Relaxed surfaces of ZnHgAs4 (P41)

Miller indices refer to the conventional cell with roughly a = 5.5 Å, c = 19.9 Å. A slab's termination, or an adsorbate's site, needn't be the most stable one. Unless it was free, the lattice is the bulk crystal's, which may come from another functional.

A (001) slab (16 As, 4 Hg and 4 Zn atoms), relaxed in r2SCAN+rVV10 with the first 12 atoms held:
24
Lattice="5.4703 0 0 0 5.4703 0 0 0 32.133" pbc="T T F"
Zn 0.745 4.552 12.047
As 4.433 0.808 12.167
As 5.386 2.623 13.421
As 2.588 5.331 13.488
As 1.62 1.589 14.835
Hg 3.474 3.388 15.11
Zn 0.918 0.745 17.023
As 4.663 4.433 17.144
As 2.848 5.386 18.398
As 0.139 2.588 18.465
As 3.881 1.62 19.812
Hg 2.083 3.474 20.086
As 0.974 1.189 6.968
Zn 4.77 4.987 7.559
As 2.566 0.135 8.429
As 5.372 2.824 8.507
As 1.584 3.858 9.858
Hg 3.374 2.001 10.136
Zn 4.743 0.913 21.987
As 1.039 4.648 22.128
As 2.941 0.06 23.437
As 5.467 2.891 23.397
Hg 2.234 2.269 24.594
As 4.028 4.073 25.002

A (110) slab (48 As, 12 Hg and 12 Zn atoms), relaxed in r2SCAN+rVV10 with the first 34 atoms held:
72
Lattice="7.7362 0 0 0 19.9063 0 0 0 27.0026" pbc="T T F"
As 0.022 8.846 11.232
As 5.782 17.385 11.428
As 1.94 17.452 11.365
As 2.074 12.408 11.548
As 1.795 2.455 11.587
As 5.599 2.522 11.561
As 6.005 12.475 11.573
As 5.822 7.432 11.707
As 1.928 7.498 11.77
As 3.846 18.799 11.902
As 7.574 1.201 12.196
Zn 0.122 11.033 12.325
Hg 3.929 9.12 12.518
As 1.305 16.13 13.339
Hg 2.885 14.097 13.44
Zn 6.56 16.01 13.379
As 2.269 3.869 13.523
As 5.467 13.822 13.48
Hg 4.852 4.143 13.562
Zn 1.176 6.057 13.624
As 6.431 6.177 13.664
Hg 3.807 19.073 14.485
Zn 7.614 1.08 14.677
As 0.163 11.154 14.806
As 3.89 8.846 15.1
As 5.808 17.452 15.233
As 1.914 17.385 15.296
As 1.731 2.522 15.429
As 5.942 12.408 15.416
As 2.137 12.475 15.441
As 5.663 2.455 15.455
As 1.954 7.432 15.575
As 5.796 7.498 15.638
As 7.714 18.799 15.77
As 0.565 11.257 6.868
As 2.335 12.801 7.582
As 3.886 8.842 7.682
As 1.896 7.526 7.865
As 6.46 11.874 8.14
As 5.689 7.627 8.252
Zn 4.057 11.238 8.339
Hg 0.086 9.325 8.663
As 5.277 16.398 9.254
As 5.946 3.561 9.387
Hg 6.589 14.202 9.536
As 1.569 13.844 9.622
Zn 5.074 5.801 9.815
As 2.491 6.165 9.798
Hg 0.497 4.538 9.852
Zn 3.13 15.648 9.98
As 4.021 11.151 10.909
Hg 7.685 18.951 11.044
Zn 3.726 1.136 11.381
Zn 4.01 11.089 15.621
Hg 0.051 8.998 15.959
As 3.715 1.198 16.093
Zn 4.606 5.694 17.023
Hg 7.239 14.491 17.151
Zn 2.662 15.754 17.187
As 5.245 16.118 17.204
As 6.167 3.891 17.381
Hg 1.147 4.249 17.466
As 1.79 13.514 17.615
As 2.459 6.444 17.749
Hg 7.65 19.278 18.34
Zn 3.679 1.285 18.664
As 2.047 17.58 18.75
As 1.276 1.921 18.863
As 5.84 17.48 19.137
As 3.85 18.795 19.32
As 5.401 2.848 19.421
As 7.171 1.304 20.134

A (103) slab (48 As, 12 Hg and 12 Zn atoms), relaxed in r2SCAN+rVV10 with the first 26 atoms held:
72
Lattice="5.4703 0 0 0 25.7988 0 0 0 26.5809" pbc="T T F"
As 2.623 13.468 11.069
As 0.139 0.472 11.291
Hg 2.083 2.287 11.639
Hg 1.997 8.722 11.657
Zn 0.918 23.987 11.795
As 1.038 4.613 12.015
As 2.883 6.234 12.125
As 5.386 18.922 12.277
Hg 3.474 20.712 12.76
As 3.881 0.896 12.895
As 4.433 16.8 12.879
As 5.331 11.82 13.173
As 4.663 22.946 13.248
As 1.589 13.475 13.284
As 2.848 24.52 13.31
As 0.808 9.626 13.757
As 1.62 19.356 13.974
Zn 0.745 15.609 14.134
As 0.085 4.426 14.213
As 3.851 6.175 14.315
As 2.588 17.217 14.45
Zn 4.725 2.138 14.828
Hg 3.388 12.507 14.889
Zn 4.552 8.4 15.056
As 2.623 9.988 15.29
As 0.139 22.791 15.512
As 0.017 3.971 6.784
As 0.977 8.088 7.689
As 3.03 9.471 7.714
Hg 1.825 5.645 7.776
As 5.415 22.248 7.877
Zn 0.857 2.093 7.973
Hg 1.781 11.574 8.253
As 4.221 20.242 8.463
As 3.985 4.403 8.608
As 5.287 15.453 8.827
Hg 3.625 23.925 8.762
As 4.684 0.561 9.008
As 2.976 2.233 9.14
As 1.345 17.055 9.333
As 0.637 13.303 9.693
As 1.497 22.809 9.738
Zn 0.536 19.338 9.843
As 0.136 7.902 9.944
As 3.845 9.604 10.025
As 2.538 20.704 10.229
Zn 4.728 5.647 10.592
Hg 3.192 16.055 10.765
Zn 4.504 11.804 10.865
Hg 2.045 24.735 15.823
Hg 2.015 5.213 15.892
Zn 0.792 20.479 15.993
As 1.065 1.252 16.289
As 2.999 2.761 16.452
As 5.464 15.437 16.518
As 4.351 19.428 17.04
As 3.731 23.08 16.988
As 4.449 13.331 17.072
Hg 3.38 17.007 17.111
As 5.374 8.327 17.372
As 1.661 9.944 17.548
As 2.73 20.91 17.689
As 0.713 6.059 17.948
Zn 1.054 12.305 17.851
Zn 4.801 24.904 18.046
As 1.553 15.764 18.41
As 0.338 1.157 18.616
As 3.739 2.501 18.724
Zn 4.07 4.932 18.733
Hg 3.263 8.25 18.915
As 2.755 13.715 18.858
As 2.229 6.143 19.871

A (112) slab (48 As, 12 Hg and 12 Zn atoms), relaxed in r2SCAN+rVV10 with the first 24 atoms held:
72
Lattice="7.7362 0 0 0 21.3567 0 0 0 23.6363" pbc="T T F"
Hg 3.807 14.619 10.675
As 1.914 12.752 10.82
As 5.808 12.837 10.785
As 5.822 1.972 11.08
As 0.022 3.462 11.15
As 1.928 2.012 11.163
As 1.599 8.688 11.442
Hg 6.753 8.958 11.505
Zn 7.614 16.333 11.548
As 2.269 19.351 11.482
Hg 4.852 19.592 11.618
As 4.031 5.72 11.712
As 7.714 13.898 11.774
Zn 2.692 10.763 12.14
As 5.173 10.89 12.146
As 6.431 0.094 12.45
Hg 3.929 3.252 12.447
Zn 1.176 21.353 12.369
As 2.074 6.669 12.734
As 6.005 6.721 12.782
As 5.663 17.333 12.771
As 1.731 17.404 12.771
As 3.705 15.943 12.885
Zn 0.122 5.105 12.961
As 5.45 13.905 6.885
As 1.878 14.038 7.095
As 5.574 10.01 7.45
As 5.957 20.596 7.529
As 1.987 3.464 7.567
Hg 7.382 15.355 7.714
As 3.981 4.734 7.832
As 5.792 3.398 7.932
As 0.195 7.261 7.925
As 3.764 15.113 8.135
Hg 3.25 10.652 8.19
Hg 0.509 0.017 8.272
Zn 6.33 12.124 8.471
As 1.217 12.205 8.572
Zn 3.72 17.472 8.56
Zn 5.084 1.173 8.744
As 2.536 1.49 8.841
Hg 0.158 4.902 8.96
As 6.013 8.241 9.049
As 2.095 8.199 9.132
As 5.667 18.822 9.14
As 1.784 18.857 9.1
As 7.63 17.376 9.313
Zn 4.055 6.726 9.353
Hg 0.028 13.275 14.31
As 5.804 11.448 14.434
As 2.043 11.338 14.46
As 2.004 0.452 14.657
As 5.744 0.501 14.797
As 3.88 2.025 14.779
As 5.357 7.375 15.021
Zn 6.893 9.271 15.122
Zn 3.738 14.688 15.123
As 6.152 17.868 15.121
Hg 2.652 7.644 15.182
Hg 0.096 2.078 15.321
Hg 1.151 18.15 15.333
As 0.098 4.622 15.366
Zn 4.574 19.672 15.445
As 3.899 12.292 15.684
As 1.34 15.458 15.706
Zn 3.851 4.271 15.847
As 1.313 9.696 16.067
As 2.416 20.146 16.372
As 5.867 5.493 16.496
As 5.368 16.028 16.485
As 1.904 5.441 16.689
As 7.211 14.471 16.693
